Relaxed structures: In0.1875Al0.3125Ga0.5N/Al0.0625Ga0.9375N on GaN(10−10)

Each layer is strained to the substrate's lattice, and an alloy is one quasirandom cell.

A superlattice of the two layers (Al12Ga46In6N64), relaxed in r2SCAN:
128
Lattice="10.362 0 0 0 6.364 0 0 0 22.239" pbc="T T T"
N 0.554 1.746 0.925
N 0.776 4.635 0.895
Ga 3.912 4.744 0.947
N 5.879 4.765 0.907
In 9.032 4.759 0.905
Ga 3.91 1.607 0.961
N 5.847 1.604 0.961
Al 9.028 1.621 0.983
In 1.307 0.027 1.897
N 8.419 0.123 1.942
Al 1.307 3.174 1.9
N 3.204 3.17 1.896
Ga 6.451 3.195 1.901
N 3.415 6.356 1.895
Ga 6.452 6.357 1.885
N 8.382 3.071 1.966
N 5.759 3.345 3.701
N 5.818 6.212 3.712
N 0.745 3.195 3.759
Ga 3.82 3.211 3.753
Ga 9.121 3.205 3.753
Ga 3.882 6.324 3.772
Ga 9.078 6.35 3.776
N 0.663 6.362 3.908
N 8.533 1.609 4.602
Al 1.322 1.584 4.698
N 3.241 1.582 4.687
In 6.436 1.608 4.657
Al 1.258 4.785 4.729
N 3.155 4.773 4.726
Al 6.478 4.768 4.681
N 8.393 4.764 4.751
N 0.833 1.48 6.497
Ga 3.917 4.779 6.535
N 5.868 4.775 6.49
N 0.557 4.901 6.493
Ga 3.868 1.563 6.571
In 9.084 1.574 6.606
Al 9.023 4.789 6.571
N 5.82 1.579 6.665
N 3.411 3.192 7.506
Ga 6.445 3.195 7.525
Al 1.308 6.342 7.479
N 3.202 6.327 7.491
Ga 6.444 6.341 7.526
In 1.306 3.228 7.553
N 8.42 3.322 7.585
N 8.381 6.22 7.588
N 0.735 0.001 9.334
Ga 3.82 0.007 9.345
N 5.761 0.12 9.328
N 5.818 3.066 9.351
Ga 3.882 3.162 9.383
Ga 9.07 3.186 9.424
Ga 9.117 6.355 9.377
N 0.654 3.171 9.572
Al 1.28 1.563 10.321
N 3.168 1.587 10.292
Al 6.455 1.579 10.271
N 8.367 1.57 10.281
Al 1.28 4.789 10.33
N 3.197 4.766 10.294
In 6.474 4.792 10.338
N 8.584 4.791 10.355
N 0.667 1.53 12.118
Ga 3.872 1.579 12.118
N 5.844 1.583 12.078
Ga 9.061 1.579 12.12
N 0.722 4.823 12.147
Ga 3.82 4.778 12.164
Ga 9.126 4.78 12.188
N 5.754 4.773 12.311
Ga 1.286 3.163 13.036
N 8.431 3.176 13.049
Al 1.289 0.009 13.066
N 3.182 0.017 13.067
Ga 6.462 0.018 13.094
N 8.418 0.001 13.065
N 3.234 3.159 13.06
Ga 6.463 3.158 13.084
N 0.667 0.001 14.854
Ga 3.872 0.003 14.894
N 5.825 0.014 14.924
Ga 9.07 0.002 14.895
N 0.649 3.18 14.881
Ga 3.88 3.176 14.897
N 5.835 3.166 14.92
Ga 9.06 3.179 14.893
Ga 1.289 1.589 15.809
N 3.238 1.59 15.821
Ga 6.47 1.589 15.844
N 8.426 1.589 15.806
Ga 1.288 4.774 15.808
N 3.243 4.772 15.816
Ga 6.467 4.773 15.821
N 8.426 4.774 15.814
Ga 9.076 1.595 17.629
N 0.672 1.623 17.663
Ga 3.865 1.595 17.661
N 5.817 1.592 17.667
N 0.668 4.743 17.666
Ga 3.869 4.77 17.663
N 5.826 4.773 17.664
Ga 9.067 4.772 17.655
Al 1.285 3.182 18.549
N 8.416 3.167 18.545
Ga 1.285 0.003 18.578
N 3.237 0.001 18.586
Ga 6.468 0.007 18.578
N 8.428 0.019 18.55
N 3.182 3.181 18.574
Ga 6.467 3.177 18.574
N 0.665 3.184 20.326
N 0.653 0.007 20.433
Ga 3.874 0.014 20.427
N 5.824 0.025 20.415
Ga 9.059 0.03 20.388
Ga 3.865 3.169 20.405
N 5.814 3.161 20.404
Ga 9.067 3.162 20.37
N 8.366 4.773 21.155
Ga 1.262 1.63 21.342
Ga 1.323 4.746 21.296
N 3.273 4.77 21.338
Ga 6.436 4.77 21.286
N 3.223 1.595 21.369
Ga 6.48 1.598 21.355
N 8.444 1.602 21.402
